Relaxed structures: Pm-3m BaZrO3(100) on Pa-3 PtP2(100)

2 cells of BaZrO3(100) on 1 of PtP2(100), with [01-1] along [010]; the film is strained by −3.7% and −3.7% in the plane and +2.2% along its normal. The learned potential PET-MAD placed the film on the substrate, for up to three pairs of terminations. DFT then relaxed up to 6 Å on each side of the interface, with the rest of the substrate held and the rest of the film rigid, and the same atoms of each slab alone.

The interface (10 Ba, 30 O, 32 P, 16 Pt and 10 Zr atoms), relaxed in r2SCAN+rVV10:
98
Lattice="5.7128 0 0 0 5.7128 0 0 0 56" pbc="T T F"
P 5.02 0.727 6.648
P 3.548 3.588 6.654
Pt 2.9 0.003 7.331
Pt 5.668 2.86 7.329
P 2.221 2.241 7.751
P 0.633 5.098 7.753
P 5.078 2.217 9.474
P 3.492 5.073 9.477
Pt 2.852 2.851 10.086
Pt 0.004 5.709 10.088
P 2.219 0.636 10.695
P 0.638 3.492 10.693
P 5.085 0.628 12.299
P 3.484 3.484 12.299
Pt 2.856 0 12.927
Pt 0 2.856 12.927
P 2.228 2.228 13.555
P 0.628 5.085 13.555
P 5.085 2.228 15.155
P 3.484 5.085 15.155
Pt 0 0 15.783
Pt 2.856 2.856 15.783
P 2.228 0.628 16.411
P 0.628 3.484 16.411
P 5.085 0.628 18.012
P 3.484 3.484 18.012
Pt 2.856 0 18.64
Pt 0 2.856 18.64
P 2.228 2.228 19.268
P 0.628 5.085 19.268
P 5.085 2.228 20.868
P 3.484 5.085 20.868
Pt 0 0 21.496
Pt 2.856 2.856 21.496
P 2.228 0.628 22.124
P 0.628 3.484 22.124
P 5.09 0.645 23.729
P 3.489 3.52 23.733
Pt 2.861 0.024 24.346
Pt 0.004 2.88 24.362
P 2.208 2.235 24.934
P 0.644 5.114 24.968
P 5.025 2.328 26.679
P 3.459 5.232 26.703
Pt 2.799 3.006 27.069
Pt 5.659 0.125 27.207
P 2.08 0.888 27.718
P 0.669 3.717 27.749
O 0.63 3.479 29.381
Zr 5.079 5.217 30.091
Zr 2.302 2.205 30.185
O 3.572 3.777 30.238
O 3.74 0.888 30.465
O 0.849 0.769 30.586
Ba 5.122 2.249 32.303
O 2.169 2.43 32.28
O 5.21 4.9 32.266
Ba 2.323 5.132 32.327
O 3.88 0.992 34.322
O 1.039 0.618 34.441
Zr 2.266 2.259 34.45
Zr 5.145 5.08 34.419
O 0.629 3.45 34.519
O 3.501 3.868 34.503
O 2.271 2.237 36.582
Ba 5.128 2.237 36.582
Ba 2.271 5.093 36.582
O 5.128 5.093 36.582
O 0.843 0.808 38.725
O 3.699 0.808 38.725
Zr 2.271 2.237 38.725
O 0.843 3.665 38.725
O 3.699 3.665 38.725
Zr 5.128 5.093 38.725
O 2.271 2.237 40.869
Ba 5.128 2.237 40.869
Ba 2.271 5.093 40.869
O 5.128 5.093 40.869
O 0.843 0.808 43.012
O 3.699 0.808 43.012
Zr 2.271 2.237 43.012
O 0.843 3.665 43.012
O 3.699 3.665 43.012
Zr 5.128 5.093 43.012
O 2.272 2.236 45.143
Ba 5.129 2.238 45.128
Ba 2.272 5.094 45.128
O 5.129 5.092 45.143
O 0.839 0.807 47.307
O 3.689 0.799 47.306
Zr 2.27 2.236 47.326
O 0.832 3.656 47.306
O 3.695 3.663 47.307
Zr 5.127 5.092 47.326
Ba 5.132 2.24 49.328
Ba 2.275 5.096 49.328
O 2.267 2.23 49.414
O 5.124 5.087 49.414

The strained slab of Pm-3m BaZrO3(100) alone (10 Ba, 30 O and 10 Zr atoms), relaxed in r2SCAN+rVV10:
50
Lattice="5.7128 0 0 0 5.7128 0 0 0 33.6" pbc="T T F"
O 0.987 0.737 7.065
O 3.685 3.752 7.063
Zr 2.336 2.244 7.294
Zr 5.192 5.1 7.294
O 3.839 0.891 7.397
O 0.833 3.597 7.398
O 2.337 2.244 9.342
Ba 5.192 2.244 9.293
Ba 2.336 5.1 9.253
O 5.191 5.101 9.342
O 3.521 0.574 11.498
O 0.666 1.056 11.489
Zr 2.335 2.244 11.506
O 4.004 3.432 11.49
O 1.148 3.914 11.497
Zr 5.191 5.101 11.506
O 2.335 2.244 13.638
Ba 5.191 2.244 13.638
Ba 2.335 5.1 13.638
O 5.191 5.1 13.638
O 0.906 0.816 15.782
O 3.763 0.816 15.782
Zr 2.335 2.244 15.782
O 0.906 3.672 15.782
O 3.763 3.672 15.782
Zr 5.191 5.1 15.782
O 2.335 2.244 17.925
Ba 5.191 2.244 17.925
Ba 2.335 5.1 17.925
O 5.191 5.1 17.925
O 0.906 0.816 20.068
O 3.763 0.816 20.068
Zr 2.335 2.244 20.068
O 0.906 3.672 20.068
O 3.763 3.672 20.068
Zr 5.191 5.1 20.068
O 2.335 2.243 22.2
Ba 5.192 2.245 22.184
Ba 2.336 5.102 22.184
O 5.192 5.1 22.2
O 0.902 0.814 24.363
O 3.752 0.806 24.362
Zr 2.334 2.243 24.382
O 0.896 3.663 24.362
O 3.759 3.67 24.363
Zr 5.19 5.099 24.382
Ba 5.195 2.247 26.384
Ba 2.338 5.104 26.384
O 2.33 2.238 26.47
O 5.187 5.094 26.47

The interface (10 Ba, 30 O, 32 P, 16 Pt and 10 Zr atoms), relaxed in r2SCAN+rVV10:
98
Lattice="5.7128 0 0 0 5.7128 0 0 0 57.6" pbc="T T F"
P 5.02 0.727 7.153
P 3.548 3.588 7.158
Pt 2.9 0.003 7.836
Pt 5.668 2.86 7.833
P 2.221 2.241 8.256
P 0.633 5.098 8.258
P 5.078 2.217 9.979
P 3.492 5.073 9.981
Pt 2.852 2.851 10.591
Pt 0.004 5.709 10.592
P 2.219 0.636 11.199
P 0.638 3.492 11.198
P 5.085 0.628 12.803
P 3.484 3.484 12.803
Pt 2.856 0 13.431
Pt 0 2.856 13.431
P 2.228 2.228 14.059
P 0.628 5.085 14.059
P 5.085 2.228 15.66
P 3.484 5.085 15.66
Pt 0 0 16.288
Pt 2.856 2.856 16.288
P 2.228 0.628 16.916
P 0.628 3.484 16.916
P 5.085 0.628 18.516
P 3.484 3.484 18.516
Pt 2.856 0 19.144
Pt 0 2.856 19.144
P 2.228 2.228 19.772
P 0.628 5.085 19.772
P 5.085 2.228 21.373
P 3.484 5.085 21.373
Pt 0 0 22.001
Pt 2.856 2.856 22.001
P 2.228 0.628 22.628
P 0.628 3.484 22.628
P 5.071 0.64 24.235
P 3.483 3.495 24.238
Pt 2.855 0.004 24.862
Pt 5.696 2.863 24.86
P 2.216 2.222 25.479
P 0.618 5.08 25.477
P 5.073 2.327 27.146
P 3.461 5.172 27.157
Pt 0.014 0.084 27.581
Pt 2.797 2.932 27.588
P 2.15 0.802 28.273
P 0.638 3.671 28.314
Ba 1.409 2.035 31.33
O 4.273 2.014 31.313
O 1.468 4.885 31.333
Ba 4.271 4.885 31.262
O 3.158 0.292 33.42
O 0.288 0.885 33.432
Zr 4.278 2.022 33.392
O 2.556 3.15 33.442
O 5.413 3.747 33.386
Zr 1.428 4.881 33.396
Ba 1.425 2.017 35.615
O 4.287 2.022 35.577
O 1.423 4.873 35.582
Ba 4.284 4.873 35.601
O 2.854 0.589 37.726
O 5.711 0.589 37.726
Zr 4.283 2.017 37.726
O 2.854 3.445 37.726
O 5.711 3.445 37.726
Zr 1.426 4.873 37.726
Ba 1.426 2.017 39.869
O 4.283 2.017 39.869
O 1.426 4.873 39.869
Ba 4.283 4.873 39.869
O 2.854 0.589 42.012
O 5.711 0.589 42.012
Zr 4.283 2.017 42.012
O 2.854 3.445 42.012
O 5.711 3.445 42.012
Zr 1.426 4.873 42.012
Ba 1.426 2.017 44.156
O 4.283 2.017 44.156
O 1.426 4.873 44.156
Ba 4.283 4.873 44.156
O 0.003 0.591 46.285
O 2.86 0.585 46.289
Zr 4.282 2.016 46.281
O 0.004 3.441 46.289
O 2.859 3.448 46.285
Zr 1.426 4.873 46.281
O 4.284 2.015 48.436
O 1.428 4.871 48.436
Ba 1.426 2.018 48.487
Ba 4.283 4.874 48.487
O 0.001 0.586 50.524
O 2.86 0.584 50.521
Zr 4.283 2.015 50.471
O 0.003 3.44 50.521
O 2.857 3.443 50.524
Zr 1.427 4.871 50.471

The strained slab of Pm-3m BaZrO3(100) alone (10 Ba, 30 O and 10 Zr atoms), relaxed in r2SCAN+rVV10:
50
Lattice="5.7128 0 0 0 5.7128 0 0 0 33.6" pbc="T T F"
Ba 1.397 1.973 7.207
O 4.248 1.972 7.195
O 1.395 4.817 7.196
Ba 4.255 4.825 7.207
O 3.131 0.232 9.289
O 0.272 0.845 9.287
Zr 4.251 1.969 9.275
O 2.515 3.088 9.294
O 5.373 3.702 9.293
Zr 1.396 4.825 9.275
Ba 1.393 1.97 11.503
O 4.251 1.967 11.453
O 1.394 4.826 11.453
Ba 4.251 4.826 11.504
O 2.822 0.541 13.609
O 5.678 0.541 13.609
Zr 4.25 1.969 13.609
O 2.822 3.397 13.609
O 5.678 3.397 13.609
Zr 1.393 4.826 13.609
Ba 1.393 1.969 15.752
O 4.25 1.969 15.752
O 1.393 4.826 15.752
Ba 4.25 4.826 15.752
O 2.822 0.541 17.895
O 5.678 0.541 17.895
Zr 4.25 1.969 17.895
O 2.822 3.397 17.895
O 5.678 3.397 17.895
Zr 1.393 4.826 17.895
Ba 1.393 1.969 20.038
O 4.25 1.969 20.038
O 1.393 4.826 20.038
Ba 4.25 4.826 20.038
O 2.827 0.537 22.172
O 5.683 0.544 22.168
Zr 4.25 1.969 22.164
O 2.826 3.4 22.168
O 5.684 3.393 22.172
Zr 1.393 4.825 22.164
O 4.252 1.967 24.319
O 1.395 4.824 24.319
Ba 1.394 1.97 24.37
Ba 4.25 4.826 24.37
O 2.827 0.536 26.404
O 5.681 0.539 26.407
Zr 4.25 1.967 26.354
O 2.825 3.395 26.407
O 5.683 3.392 26.404
Zr 1.394 4.824 26.354
